Relaxed point defects in CuBe2GaTe4 (I-42m)

Each is one defect in a periodic cell, named by the atoms that it adds and removes. Nearby atoms may have rearranged, and its site needn't be the most stable one. Unless it was free, the lattice is the bulk crystal's, which may come from another functional.

One Te vacancy (Be12Cu6Ga6Te23, charge +2), loosely relaxed in r2SCAN:
47
Lattice="2.9202 -8.7607 -5.8451 2.9202 8.7607 -5.8451 8.7607 -2.9202 5.8451" pbc="T T T"
Be 5.835 -2.92 -8.826
Be 9.105 -0.39 -8.418
Be 5.454 3.26 -8.413
Te 4.303 -4.304 -7.437
Te 7.295 -1.524 -7.398
Te 4.332 1.445 -7.414
Ga 6.173 -5.508 -6.199
Cu 8.712 -2.992 -5.827
Cu 2.924 -2.881 -5.844
Ga 5.873 0.032 -5.825
Ga 11.669 -0.035 -5.798
Ga 5.821 5.847 -5.805
Te 13.169 -4.33 -4.277
Te 4.349 -1.468 -4.304
Te 10.152 -1.522 -4.287
Te 7.367 1.495 -4.296
Te 4.345 4.333 -4.292
Te 7.294 -4.399 -4.208
Be 2.914 0.023 -2.971
Be 5.894 2.928 -2.965
Be 8.797 -5.91 -2.917
Be 5.788 -2.887 -2.924
Be 11.632 -2.942 -2.943
Be 8.757 -0.007 -2.917
Te 10.259 -10.195 -1.575
Te 10.231 -4.428 -1.56
Te 1.483 -1.421 -1.574
Te 7.258 -1.44 -1.565
Te 4.469 1.399 -1.601
Te 10.258 1.438 -1.574
Te 7.276 4.417 -1.561
Te 7.268 -7.29 -1.534
Te 4.398 -4.413 -1.54
Cu 11.407 5.569 -0.284
Cu 5.848 -5.838 -0.002
Ga 8.755 -2.919 -0.006
Cu 5.887 0.014 -0.004
Cu 11.69 0.012 -0.033
Ga 8.772 2.925 -0.019
Te 10.225 -7.223 1.534
Te 7.269 -4.404 1.548
Te 4.468 -1.445 1.527
Te 10.266 -1.421 1.525
Te 7.298 1.429 1.545
Be 8.738 -5.807 2.915
Be 5.871 -2.934 2.924
Be 8.785 -0.012 2.864

One Te vacancy (Be12Cu6Ga6Te23, charge -2), loosely relaxed in r2SCAN:
47
Lattice="2.9202 -8.7607 -5.8451 2.9202 8.7607 -5.8451 8.7607 -2.9202 5.8451" pbc="T T T"
Be 5.821 -2.931 -8.775
Be 8.926 -0.205 -8.634
Be 5.632 3.119 -8.56
Te 4.36 -4.396 -7.436
Te 7.342 -1.511 -7.39
Te 4.352 1.47 -7.389
Cu 3.351 -8.325 -5.754
Cu 8.678 -3.022 -5.781
Ga 5.874 -0.009 -5.821
Cu 8.771 2.895 -5.802
Cu 2.952 2.958 -5.848
Ga 5.114 -6.557 -5.687
Te 7.105 -4.562 -4.456
Te 13.338 -4.184 -4.34
Te 4.345 -1.529 -4.339
Te 10.153 -1.519 -4.282
Te 4.388 4.387 -4.29
Te 7.331 1.498 -4.247
Be 8.643 -5.818 -3.057
Be 5.866 -3.033 -3.038
Be 11.673 -2.931 -2.964
Be 2.981 0.009 -2.958
Be 8.759 -0.035 -2.912
Be 5.804 2.928 -2.882
Te 7.121 -7.227 -1.693
Te 4.46 -4.518 -1.616
Te 10.216 -4.459 -1.635
Te 7.229 -1.483 -1.597
Te 4.347 1.445 -1.554
Te 10.269 1.458 -1.56
Te 7.296 4.452 -1.552
Te 10.378 -10.22 -1.532
Te 1.464 -1.301 -1.509
Cu 11.683 -5.866 -0.087
Cu 5.848 0.031 -0.072
Ga 8.736 -8.658 -0.044
Ga 3.027 -2.889 -0.041
Ga 8.786 -2.923 -0.049
Ga 8.834 3.016 0.018
Te 10.274 -1.423 1.508
Te 7.282 1.476 1.489
Te 10.289 -7.171 1.639
Te 7.301 -4.421 1.551
Te 4.539 -1.406 1.608
Be 8.771 0.059 2.87
Be 8.806 -5.767 2.978
Be 5.937 -2.904 2.964

One Te vacancy (Be12Cu6Ga6Te23, charge +1, atomic moments summing to 0.5 μB), relaxed in r2SCAN:
47
Lattice="2.9202 -8.7607 -5.8451 2.9202 8.7607 -5.8451 8.7607 -2.9202 5.8451" pbc="T T T"
Be 5.843 -2.954 -8.787
Be 9.102 -0.36 -8.454
Be 5.49 3.257 -8.453
Te 4.359 -4.35 -7.415
Te 7.314 -1.507 -7.409
Te 4.352 1.464 -7.414
Cu 2.955 -2.894 -5.893
Ga 5.673 -6.005 -5.784
Cu 8.733 -2.961 -5.832
Ga 5.885 0.029 -5.823
Ga 11.671 -0.025 -5.819
Cu 8.763 2.917 -5.842
Ga 5.829 5.842 -5.821
Te 7.273 -4.415 -4.31
Te 13.195 -4.333 -4.27
Te 4.369 -1.483 -4.323
Te 10.164 -1.507 -4.288
Te 7.35 1.511 -4.275
Te 4.358 4.339 -4.291
Be 8.767 -5.831 -2.968
Be 5.86 -2.916 -2.972
Be 2.979 0.038 -2.963
Be 11.655 -2.929 -2.946
Be 8.764 0.008 -2.919
Be 5.852 2.93 -2.913
Te 10.277 -10.186 -1.584
Te 7.274 -7.269 -1.557
Te 4.42 -4.409 -1.56
Te 10.248 -4.416 -1.577
Te 1.497 -1.409 -1.585
Te 7.264 -1.424 -1.579
Te 4.411 1.449 -1.572
Te 10.269 1.451 -1.575
Te 7.286 4.435 -1.564
Cu 11.447 5.603 -0.265
Ga 8.78 -2.892 -0.034
Cu 5.868 0.043 -0.047
Cu 11.691 0.015 -0.023
Ga 8.773 2.936 -0.014
Te 10.237 -7.21 1.514
Te 7.286 -4.388 1.53
Te 4.48 -1.439 1.51
Te 10.271 -1.417 1.533
Te 7.28 1.446 1.53
Be 8.752 -5.796 2.908
Be 5.882 -2.926 2.917
Be 8.803 0.055 2.875

One Te vacancy (Be12Cu6Ga6Te23, charge -1, atomic moments summing to 0.5 μB), relaxed in r2SCAN:
47
Lattice="2.9202 -8.7607 -5.8451 2.9202 8.7607 -5.8451 8.7607 -2.9202 5.8451" pbc="T T T"
Be 5.819 -2.926 -8.778
Be 8.987 -0.252 -8.565
Be 5.588 3.159 -8.536
Te 4.365 -4.395 -7.435
Te 7.343 -1.524 -7.383
Te 4.347 1.474 -7.395
Cu 3.351 -8.324 -5.803
Cu 8.658 -3.056 -5.77
Ga 5.878 -0.002 -5.833
Cu 8.766 2.908 -5.822
Cu 2.939 2.953 -5.843
Ga 5.127 -6.542 -5.714
Te 7.094 -4.59 -4.407
Te 13.343 -4.189 -4.351
Te 4.353 -1.521 -4.351
Te 10.143 -1.524 -4.297
Te 7.326 1.505 -4.263
Te 4.38 4.377 -4.287
Be 8.679 -5.825 -3.034
Be 5.863 -3.008 -3.032
Be 11.69 -2.932 -2.977
Be 2.995 0.006 -2.966
Be 8.755 -0.013 -2.918
Be 5.813 2.922 -2.88
Te 7.22 -7.269 -1.601
Te 4.426 -4.455 -1.582
Te 10.23 -4.438 -1.637
Te 7.242 -1.47 -1.605
Te 4.342 1.454 -1.56
Te 10.271 1.462 -1.563
Te 10.342 -10.197 -1.537
Te 1.483 -1.339 -1.524
Te 7.294 4.446 -1.548
Cu 11.691 -5.854 -0.095
Ga 8.788 -2.914 -0.057
Cu 5.855 0.047 -0.086
Ga 8.749 -8.737 0.005
Ga 2.983 -2.892 0.004
Ga 8.839 3.015 0.014
Te 7.297 -4.398 1.545
Te 10.263 -1.428 1.52
Te 7.286 1.483 1.483
Te 10.26 -7.196 1.572
Te 4.523 -1.405 1.564
Be 8.769 0.08 2.864
Be 8.785 -5.773 2.954
Be 5.915 -2.907 2.954

One Be vacancy (Be11Cu6Ga6Te24, charge -2), relaxed in r2SCAN:
47
Lattice="2.9202 -8.7607 -5.8451 2.9202 8.7607 -5.8451 8.7607 -2.9202 5.8451" pbc="T T T"
Be 5.849 -2.942 -8.771
Te 4.364 -4.372 -7.377
Te 7.32 -1.494 -7.409
Te 4.338 1.473 -7.442
Ga 5.738 -0.002 -5.89
Cu 2.935 2.879 -5.867
Cu 2.963 -8.751 -5.817
Ga 5.828 -5.936 -5.814
Cu 8.747 -2.918 -5.843
Te 4.362 -7.331 -4.253
Te 7.321 -4.363 -4.298
Te 13.166 -4.354 -4.281
Te 4.349 -1.522 -4.271
Te 10.195 -1.485 -4.3
Te 7.316 1.473 -4.332
Te 4.373 4.358 -4.322
Be 5.826 -8.76 -2.988
Be 5.858 2.918 -2.965
Be 8.731 -5.844 -2.918
Be 5.842 -2.935 -2.87
Be 11.669 -2.919 -2.869
Be 2.928 -0.02 -2.922
Be 8.769 0.01 -2.947
Te 7.233 -7.267 -1.574
Te 4.408 -4.398 -1.598
Te 10.231 -4.433 -1.551
Te 1.434 -1.427 -1.551
Te 7.296 -1.411 -1.562
Te 4.441 1.429 -1.586
Te 10.261 1.439 -1.568
Te 7.27 4.417 -1.559
Te 10.247 -10.228 -1.51
Ga 8.767 -8.651 0.032
Cu 11.641 -5.873 0.026
Cu 5.82 -5.789 -0.021
Ga 3.007 -2.926 -0.05
Ga 8.762 -2.919 0.003
Cu 5.85 -0.002 -0.002
Ga 8.772 2.92 -0.007
Te 10.235 -7.273 1.604
Te 7.257 -4.388 1.567
Te 4.429 -1.427 1.573
Te 10.253 -1.428 1.569
Te 7.274 1.432 1.566
Be 8.782 -5.828 2.861
Be 5.857 -2.892 2.936
Be 8.762 -0.009 2.947

One Be vacancy (Be11Cu6Ga6Te24, charge -1, atomic moments summing to 0.7 μB), relaxed in r2SCAN:
47
Lattice="2.9202 -8.7607 -5.8451 2.9202 8.7607 -5.8451 8.7607 -2.9202 5.8451" pbc="T T T"
Be 5.854 -2.937 -8.768
Te 4.341 1.476 -7.453
Te 4.365 -4.366 -7.381
Te 7.321 -1.495 -7.402
Ga 5.742 0.002 -5.889
Cu 2.938 2.892 -5.867
Cu 2.942 -8.75 -5.838
Ga 5.836 -5.912 -5.813
Cu 8.75 -2.923 -5.845
Te 4.37 -7.376 -4.284
Te 7.327 -4.358 -4.288
Te 13.165 -4.355 -4.281
Te 4.354 -1.521 -4.271
Te 10.187 -1.488 -4.298
Te 7.31 1.475 -4.33
Te 4.374 4.356 -4.319
Be 5.832 -8.774 -2.961
Be 8.768 0.011 -2.951
Be 5.86 2.916 -2.958
Be 8.734 -5.848 -2.92
Be 5.851 -2.931 -2.868
Be 11.666 -2.918 -2.87
Be 2.936 -0.012 -2.919
Te 7.233 -7.267 -1.575
Te 4.393 -4.404 -1.621
Te 7.298 -1.411 -1.561
Te 4.44 1.428 -1.577
Te 10.26 1.438 -1.574
Te 7.269 4.415 -1.56
Te 10.235 -10.222 -1.523
Te 10.231 -4.44 -1.549
Te 1.444 -1.425 -1.549
Cu 11.649 -5.87 0.021
Cu 5.814 -5.797 -0.027
Ga 3.011 -2.937 -0.027
Ga 8.763 -2.918 0.006
Cu 5.856 -0.003 -0.004
Ga 8.767 2.919 -0.004
Ga 8.757 -8.657 0.052
Te 10.243 -7.25 1.6
Te 7.24 -4.385 1.559
Te 4.431 -1.421 1.57
Te 10.265 -1.434 1.567
Te 7.275 1.429 1.566
Be 8.763 -5.821 2.884
Be 5.844 -2.895 2.941
Be 8.769 -0.006 2.938

One Ga vacancy (Be12Cu6Ga5Te24, charge -3), loosely relaxed in r2SCAN:
47
Lattice="2.9202 -8.7607 -5.8451 2.9202 8.7607 -5.8451 8.7607 -2.9202 5.8451" pbc="T T T"
Be 5.961 -2.885 -8.75
Be 8.703 -0.103 -8.745
Be 5.73 2.87 -8.734
Te 4.372 -4.329 -7.401
Te 7.241 -1.409 -7.377
Te 4.418 1.408 -7.378
Ga 5.843 -5.854 -5.851
Cu 8.698 -2.858 -5.902
Cu 2.981 2.864 -5.894
Cu 2.978 -2.851 -5.807
Cu 14.592 -2.926 -5.839
Ga 11.656 0.029 -5.823
Cu 8.7 2.85 -5.786
Ga 5.841 5.791 -5.845
Te 4.346 -7.328 -4.288
Te 13.165 -4.35 -4.273
Te 7.316 -4.334 -4.294
Te 10.151 -1.47 -4.303
Te 4.446 -1.407 -4.32
Te 7.242 1.386 -4.315
Te 4.372 4.301 -4.286
Be 5.727 -2.896 -2.955
Be 2.981 -0.107 -2.954
Be 8.713 0.086 -2.964
Be 5.948 2.865 -2.964
Be 8.749 -5.821 -2.919
Be 11.71 -2.8 -2.906
Be 11.685 2.907 -2.925
Be 8.755 5.834 -2.921
Te 10.252 -10.229 -1.556
Te 7.249 -7.276 -1.573
Te 4.397 -4.459 -1.552
Te 10.26 -4.387 -1.562
Te 7.268 -1.444 -1.567
Te 4.418 1.428 -1.56
Te 1.426 -1.443 -1.54
Te 10.273 1.418 -1.545
Te 7.261 4.435 -1.54
Ga 8.752 -2.913 0.006
Cu 5.853 -0.007 -0.005
Ga 8.791 2.951 -0.029
Te 10.266 -7.24 1.53
Te 4.42 -1.444 1.539
Te 7.252 -4.429 1.558
Te 10.281 -1.451 1.565
Te 7.286 1.443 1.55
Be 8.802 0.007 2.915

One Ga vacancy (Be12Cu6Ga5Te24, charge -2, atomic moments summing to 0.7 μB), relaxed in r2SCAN:
47
Lattice="2.9202 -8.7607 -5.8451 2.9202 8.7607 -5.8451 8.7607 -2.9202 5.8451" pbc="T T T"
Be 5.901 -2.892 -8.769
Be 8.724 -0.058 -8.771
Be 5.785 2.877 -8.753
Te 4.358 -4.328 -7.401
Te 7.234 -1.394 -7.417
Te 4.449 1.385 -7.405
Ga 5.849 -5.844 -5.861
Cu 8.681 -2.829 -5.889
Cu 3 2.833 -5.885
Ga 5.838 5.798 -5.85
Cu 2.988 -2.846 -5.792
Cu 8.697 2.843 -5.782
Te 4.353 -7.328 -4.306
Te 7.311 -4.328 -4.288
Te 13.158 -4.348 -4.295
Te 10.162 -1.457 -4.294
Te 4.452 -1.395 -4.312
Te 7.239 1.388 -4.303
Te 4.369 4.306 -4.28
Be 5.919 2.859 -2.952
Be 8.753 -5.817 -2.918
Be 5.736 -2.885 -2.944
Be 11.7 -2.841 -2.92
Be 2.978 -0.097 -2.947
Be 8.713 0.082 -2.943
Be 8.752 5.836 -2.924
Te 10.251 -10.239 -1.559
Te 7.253 -7.265 -1.566
Te 10.264 -4.396 -1.553
Te 7.267 -1.441 -1.555
Te 4.413 1.423 -1.556
Te 4.405 -4.455 -1.544
Te 1.425 -1.441 -1.544
Te 10.288 1.403 -1.535
Te 7.24 4.44 -1.543
Ga 8.75 -8.73 0.009
Ga 8.751 -2.918 0.01
Cu 5.851 -0.005 -0.001
Ga 8.771 2.93 -0.016
Cu 11.676 5.836 -0.004
Te 10.277 -7.252 1.542
Te 4.415 -1.444 1.541
Te 7.249 -4.439 1.562
Te 10.275 -1.454 1.572
Te 7.276 1.439 1.557
Be 8.774 -5.855 2.922
Be 8.792 0.005 2.915

One interstitial Te atom (Be12Cu6Ga6Te25, charge -2), loosely relaxed in r2SCAN:
49
Lattice="2.9202 -8.7607 -5.8451 2.9202 8.7607 -5.8451 8.7607 -2.9202 5.8451" pbc="T T T"
Be 5.803 -2.908 -8.803
Be 8.727 -0.026 -8.728
Te 4.322 1.54 -7.499
Te 4.349 -4.31 -7.395
Te 7.276 -1.504 -7.389
Cu 8.75 -2.973 -5.897
Cu 2.986 -2.819 -5.908
Ga 5.738 0.023 -5.851
Ga 11.687 -0.023 -5.858
Ga 5.815 -5.82 -5.835
Ga 5.814 5.785 -5.766
Cu 8.679 3.012 -5.73
Te 2.221 0.784 -4.418
Te 4.351 -7.357 -4.299
Te 13.126 -4.373 -4.327
Te 7.281 -4.299 -4.263
Te 10.182 -1.555 -4.346
Te 7.251 1.495 -4.291
Te 4.333 4.305 -4.264
Te 4.488 -1.635 -4.203
Te 9.67 -7.057 -4.015
Be 2.945 -5.839 -2.975
Be 11.653 -2.968 -2.974
Be 8.812 0.028 -3.038
Be 5.829 2.904 -2.878
Be 8.755 5.816 -2.899
Be 5.946 -2.932 -2.846
Be 8.421 -5.712 -2.671
Be 3.149 -0.317 -2.618
Te 10.36 1.648 -2.115
Te 10.278 -10.212 -1.621
Te 10.17 -4.402 -1.575
Te 7.309 -1.347 -1.552
Te 4.402 -4.394 -1.542
Te 1.43 -1.503 -1.498
Te 4.445 1.423 -1.465
Te 7.294 4.343 -1.535
Te 7.09 -7.302 -1.385
Cu 11.763 0.402 -0.388
Ga 8.899 -2.751 0.032
Ga 8.725 2.647 0.047
Cu 11.645 5.842 -0.022
Cu 5.847 0.026 0.105
Te 9.491 0.282 0.834
Te 10.382 -7.275 1.407
Te 7.327 -4.262 1.476
Te 4.392 -1.454 1.596
Be 8.931 -5.723 2.617
Be 8.443 0.396 2.938

One interstitial Te atom (Be12Cu6Ga6Te25, charge -1, atomic moments summing to 0.6 μB), loosely relaxed in r2SCAN:
49
Lattice="2.9202 -8.7607 -5.8451 2.9202 8.7607 -5.8451 8.7607 -2.9202 5.8451" pbc="T T T"
Be 5.813 -2.892 -8.781
Be 8.743 -0.002 -8.758
Te 4.409 1.513 -7.542
Te 4.323 -4.252 -7.356
Te 7.333 -1.502 -7.409
Ga 5.792 -5.803 -5.855
Cu 8.786 -2.954 -5.893
Cu 14.574 -2.907 -5.857
Ga 5.843 0.025 -5.878
Ga 11.655 0.024 -5.825
Cu 8.706 3.011 -5.761
Ga 5.8 5.82 -5.797
Te 4.357 -7.335 -4.317
Te 13.152 -4.371 -4.32
Te 7.27 -4.287 -4.312
Te 10.178 -1.519 -4.32
Te 7.299 1.516 -4.28
Te 4.325 4.326 -4.26
Te 4.486 -1.592 -4.248
Te 9.717 -7.108 -4.127
Be 2.968 -5.811 -2.999
Be 11.665 -2.953 -2.982
Be 8.791 0.024 -2.993
Be 5.905 -2.947 -2.878
Be 5.864 2.95 -2.891
Be 8.739 5.839 -2.896
Be 8.46 -5.7 -2.774
Be 11.322 -8.387 -2.742
Be 3.146 -0.19 -2.67
Te 10.391 1.529 -1.915
Te 10.225 -10.207 -1.55
Te 10.156 -4.414 -1.634
Te 7.238 -1.366 -1.604
Te 4.395 -4.384 -1.543
Te 1.437 -1.434 -1.526
Te 4.435 1.486 -1.504
Te 7.329 4.355 -1.524
Te 7.13 -7.266 -1.444
Cu 11.768 0.148 -0.196
Cu 11.674 -5.71 -0.035
Ga 8.811 -2.786 -0.027
Cu 5.79 0.007 0.029
Ga 8.801 2.653 0.056
Te 9.386 0.021 1.034
Te 11.079 -2.191 1.195
Te 10.325 -7.237 1.465
Te 7.31 -4.279 1.513
Te 4.386 -1.445 1.574
Be 8.858 -5.734 2.728

One interstitial Be atom (Be13Cu6Ga6Te24, charge +2), relaxed in r2SCAN:
49
Lattice="2.9202 -8.7607 -5.8451 2.9202 8.7607 -5.8451 8.7607 -2.9202 5.8451" pbc="T T T"
Be 5.947 -2.96 -8.774
Be 8.771 -0.015 -8.744
Te 4.467 -4.455 -7.404
Te 7.336 -1.495 -7.392
Te 4.355 1.517 -7.416
Ga 5.836 0.009 -5.858
Cu 2.935 2.926 -5.853
Cu 8.743 2.918 -5.851
Cu 8.756 -2.917 -5.843
Ga 5.935 -5.982 -5.689
Te 7.33 -4.32 -4.283
Te 4.324 -1.5 -4.338
Te 10.183 -1.457 -4.329
Te 7.322 1.485 -4.293
Te 4.388 4.339 -4.316
Te 4.318 -7.367 -4.228
Te 13.118 -4.418 -4.242
Be 8.77 0.014 -2.951
Be 2.914 -5.795 -2.931
Be 8.693 -5.803 -2.907
Be 5.801 -2.913 -2.932
Be 11.657 -2.811 -2.943
Be 2.912 -0.041 -2.918
Be 5.854 2.921 -2.942
Be 8.748 5.839 -2.91
Be 11.672 -5.838 -2.673
Te 7.265 -7.253 -1.555
Te 4.42 -4.404 -1.559
Te 10.156 -4.275 -1.57
Te 7.27 -1.406 -1.571
Te 4.421 1.425 -1.564
Te 10.297 1.403 -1.604
Te 7.238 4.427 -1.564
Te 10.245 -10.269 -1.537
Te 1.42 -1.442 -1.544
Cu 11.691 -5.822 -0.226
Ga 8.778 2.91 -0.147
Ga 8.766 -8.73 -0.019
Ga 2.948 -2.909 -0.01
Cu 0.048 0.03 -0.024
Cu 5.794 -0.05 -0.025
Ga 8.616 -2.811 0.152
Te 10.289 -7.235 1.486
Te 7.229 -4.438 1.586
Te 4.417 -1.424 1.581
Te 10.292 -1.428 1.555
Te 7.336 1.479 1.602
Be 8.798 -5.839 2.886
Be 8.803 -0.089 2.944

One interstitial Be atom (Be13Cu6Ga6Te24, charge +1, atomic moments summing to 0.6 μB), loosely relaxed in r2SCAN:
49
Lattice="2.9202 -8.7607 -5.8451 2.9202 8.7607 -5.8451 8.7607 -2.9202 5.8451" pbc="T T T"
Be 5.922 -2.933 -8.769
Be 8.767 -0.022 -8.741
Te 4.442 -4.424 -7.411
Te 7.35 -1.504 -7.379
Te 4.357 1.535 -7.403
Ga 5.84 0.009 -5.861
Cu 8.747 2.923 -5.851
Cu 8.762 -2.932 -5.827
Ga 5.914 -5.968 -5.736
Te 7.344 -4.345 -4.273
Te 4.33 -1.506 -4.341
Te 10.191 -1.466 -4.317
Te 7.327 1.491 -4.3
Te 4.373 4.349 -4.311
Te 4.331 -7.38 -4.227
Te 13.154 -4.37 -4.248
Be 2.927 -5.812 -2.934
Be 8.706 -5.823 -2.898
Be 5.823 -2.914 -2.944
Be 11.686 -2.822 -2.933
Be 2.925 -0.023 -2.929
Be 8.769 0.011 -2.949
Be 5.843 2.915 -2.943
Be 8.743 5.836 -2.919
Be 11.668 -5.839 -2.693
Te 7.254 -7.263 -1.55
Te 4.427 -4.403 -1.567
Te 10.178 -4.289 -1.567
Te 1.426 -1.429 -1.56
Te 7.257 -1.396 -1.577
Te 4.441 1.406 -1.567
Te 10.286 1.412 -1.601
Te 7.23 4.427 -1.575
Te 10.243 -10.285 -1.542
Cu 11.687 -5.82 -0.194
Ga 8.761 2.918 -0.101
Ga 8.767 -8.743 -0.022
Ga 2.938 -2.91 -0.018
Cu 0.038 0.015 -0.016
Cu 5.815 -0.036 -0.012
Cu 11.678 0.014 0.002
Ga 8.64 -2.811 0.115
Te 10.287 -7.247 1.49
Te 7.234 -4.426 1.58
Te 4.415 -1.425 1.565
Te 10.275 -1.413 1.57
Te 7.293 1.442 1.609
Be 8.792 -5.839 2.883
Be 8.781 -0.077 2.951

One interstitial Ga atom (Be12Cu6Ga7Te24, charge +2, atomic moments summing to 0.7 μB), relaxed in r2SCAN:
49
Lattice="2.9202 -8.7607 -5.8451 2.9202 8.7607 -5.8451 8.7607 -2.9202 5.8451" pbc="T T T"
Be 5.839 2.935 -8.752
Be 5.901 -2.871 -8.703
Te 7.332 -1.434 -7.372
Te 4.329 1.516 -7.374
Te 4.365 -4.358 -7.301
Ga 5.884 -5.905 -5.793
Cu 8.728 -2.895 -5.827
Ga 5.818 0.022 -5.809
Ga 11.671 0.013 -5.838
Te 4.335 -7.339 -4.257
Te 7.356 -4.372 -4.288
Te 13.17 -4.31 -4.3
Te 4.369 -1.518 -4.284
Te 10.192 -1.494 -4.291
Te 7.344 1.492 -4.285
Te 4.465 4.404 -4.282
Be 8.729 -0.045 -2.955
Be 5.851 -8.742 -2.92
Be 8.754 -5.839 -2.898
Be 5.857 -2.956 -2.945
Be 11.648 -2.893 -2.895
Be 2.973 -0.057 -2.9
Be 5.872 2.883 -2.909
Te 7.279 -7.264 -1.552
Te 4.44 -4.425 -1.565
Te 10.262 -4.427 -1.571
Te 1.436 -1.419 -1.56
Te 7.253 -1.446 -1.582
Te 4.422 1.421 -1.569
Te 10.206 1.473 -1.627
Te 7.2 4.495 -1.609
Te 10.227 -10.276 -1.529
Ga 8.712 -2.968 -0.067
Ga 3.006 -2.86 -0.068
Ga 8.657 3.025 -0.088
Cu 5.85 -5.846 0.001
Cu 11.644 -5.807 0.034
Cu 0.029 0.009 -0.005
Cu 5.838 -0.023 -0.032
Cu 11.647 0.033 0.01
Te 7.24 1.407 1.527
Ga 10.289 1.391 1.474
Te 10.258 -7.284 1.562
Te 7.267 -4.413 1.553
Te 10.232 -1.552 1.571
Te 4.42 -1.4 1.554
Be 8.806 -5.811 2.883
Be 5.843 -2.901 2.886
Be 8.727 -0.07 2.977

Te in place of one Cu atom (Be12Cu5Ga6Te25, charge +3), relaxed in r2SCAN:
48
Lattice="2.9202 -8.7607 -5.8451 2.9202 8.7607 -5.8451 8.7607 -2.9202 5.8451" pbc="T T T"
Be 5.915 -2.984 -8.692
Be 8.821 -0.08 -8.697
Be 5.769 2.973 -8.686
Te 4.341 -4.342 -7.382
Te 7.327 -1.489 -7.386
Te 4.341 1.495 -7.385
Ga 5.968 -5.758 -5.937
Te 14.573 -2.95 -5.812
Cu 2.923 -2.913 -5.843
Cu 8.747 -2.926 -5.845
Ga 5.848 0.019 -5.846
Cu 8.76 2.91 -5.834
Ga 5.899 5.737 -5.76
Ga 11.565 0.063 -5.746
Te 7.349 -4.331 -4.261
Te 4.367 -1.496 -4.313
Te 10.139 -1.511 -4.27
Te 7.337 1.492 -4.295
Te 4.326 4.317 -4.279
Te 4.568 -7.129 -4.09
Te 12.933 -4.568 -4.066
Be 3.003 0.072 -3.011
Be 5.861 2.913 -2.953
Be 11.622 2.859 -3.004
Be 8.706 5.784 -2.999
Be 8.778 -5.823 -2.922
Be 5.844 -2.897 -2.926
Be 8.729 0 -2.924
Be 11.59 -2.849 -2.83
Te 10.027 -10.005 -1.757
Te 1.674 -1.644 -1.766
Te 7.271 -7.243 -1.564
Te 4.437 -4.417 -1.557
Te 7.263 -1.424 -1.555
Te 4.455 1.421 -1.58
Te 10.267 1.404 -1.58
Te 7.237 4.437 -1.579
Te 10.228 -4.416 -1.516
Ga 8.675 2.843 -0.138
Ga 8.739 -2.897 0.002
Cu 5.846 -0.006 -0.012
Cu 11.668 -0.002 -0.001
Te 10.269 -7.278 1.535
Te 7.268 -4.414 1.544
Te 4.409 -1.417 1.525
Te 10.251 -1.426 1.548
Te 7.251 1.439 1.535
Be 8.836 0.073 2.835

Te in place of one Cu atom (Be12Cu5Ga6Te25, charge +1), relaxed in r2SCAN:
48
Lattice="2.9202 -8.7607 -5.8451 2.9202 8.7607 -5.8451 8.7607 -2.9202 5.8451" pbc="T T T"
Be 5.836 -2.991 -8.678
Be 8.85 0 -8.662
Be 5.765 3.032 -8.68
Te 4.307 -4.39 -7.364
Te 7.325 -1.478 -7.399
Te 4.334 1.517 -7.392
Ga 5.916 -5.783 -5.901
Ga 5.855 0.027 -5.865
Cu 8.756 -2.901 -5.848
Te 3.407 8.241 -5.357
Te 7.353 -4.323 -4.283
Te 4.372 -1.477 -4.34
Te 10.174 -1.467 -4.306
Te 7.324 1.513 -4.3
Te 4.311 4.371 -4.305
Te 4.572 -7.064 -4.002
Te 12.857 -4.584 -4.025
Be 2.976 0.088 -3.063
Be 11.585 2.862 -3.072
Be 8.739 0.014 -2.951
Be 5.828 2.947 -2.97
Be 8.756 -5.833 -2.918
Be 5.833 -2.906 -2.937
Be 11.57 -2.83 -2.846
Te 1.637 -1.646 -1.925
Te 10.212 -10.229 -1.67
Te 7.254 -1.411 -1.584
Te 4.416 1.439 -1.596
Te 10.231 1.448 -1.592
Te 7.228 4.469 -1.613
Te 7.323 -7.252 -1.493
Te 4.44 -4.398 -1.523
Te 10.211 -4.394 -1.518
Ga 8.624 2.879 -0.119
Ga 8.8 -8.825 -0.047
Cu 5.845 -5.849 -0.009
Cu 11.664 -5.83 0.002
Ga 2.925 -2.905 0.014
Ga 8.714 -2.891 -0.005
Cu 5.82 -0.001 -0.035
Cu 11.654 0.036 -0.024
Te 10.236 -7.304 1.506
Te 7.222 -4.383 1.527
Te 4.384 -1.379 1.534
Te 10.226 -1.389 1.513
Te 7.222 1.427 1.529
Be 5.813 -2.872 2.868
Be 8.721 0.006 2.877

Te in place of one Cu atom (Be12Cu5Ga6Te25, charge +2, atomic moments summing to 0.6 μB), relaxed in r2SCAN:
48
Lattice="2.9202 -8.7607 -5.8451 2.9202 8.7607 -5.8451 8.7607 -2.9202 5.8451" pbc="T T T"
Be 5.837 -2.968 -8.707
Be 8.836 -0.011 -8.677
Be 5.77 3.021 -8.668
Te 4.327 -4.361 -7.37
Te 7.309 -1.468 -7.416
Te 4.33 1.511 -7.395
Ga 5.957 -5.751 -5.921
Cu 8.739 -2.897 -5.867
Ga 5.849 0.029 -5.865
Ga 11.68 -0.033 -5.795
Cu 8.777 2.89 -5.847
Ga 5.894 5.801 -5.823
Te 3.226 8.434 -5.508
Te 7.371 -4.323 -4.27
Te 4.382 -1.485 -4.332
Te 10.141 -1.487 -4.291
Te 7.318 1.512 -4.304
Te 4.306 4.376 -4.317
Te 12.828 -4.576 -4.059
Te 4.588 -7.034 -4.028
Be 2.996 0.078 -3.051
Be 5.82 2.944 -2.98
Be 11.596 2.858 -3.047
Be 8.713 5.813 -2.978
Be 8.775 -5.837 -2.91
Be 5.85 -2.901 -2.935
Be 8.721 0.015 -2.944
Be 11.552 -2.835 -2.832
Te 1.654 -1.647 -1.884
Te 10.159 -10.181 -1.677
Te 7.254 -1.411 -1.569
Te 4.43 1.435 -1.593
Te 10.236 1.426 -1.595
Te 7.211 4.441 -1.597
Te 7.332 -7.275 -1.508
Te 4.461 -4.41 -1.534
Te 10.212 -4.402 -1.503
Ga 8.619 2.833 -0.137
Cu 11.676 -5.827 0.006
Ga 8.72 -2.886 0.001
Cu 5.82 -0.001 -0.025
Cu 11.658 0.028 -0.024
Te 10.26 -7.286 1.529
Te 7.241 -4.401 1.529
Te 4.391 -1.393 1.54
Te 10.248 -1.404 1.523
Te 7.233 1.403 1.553
Be 8.796 0.017 2.878
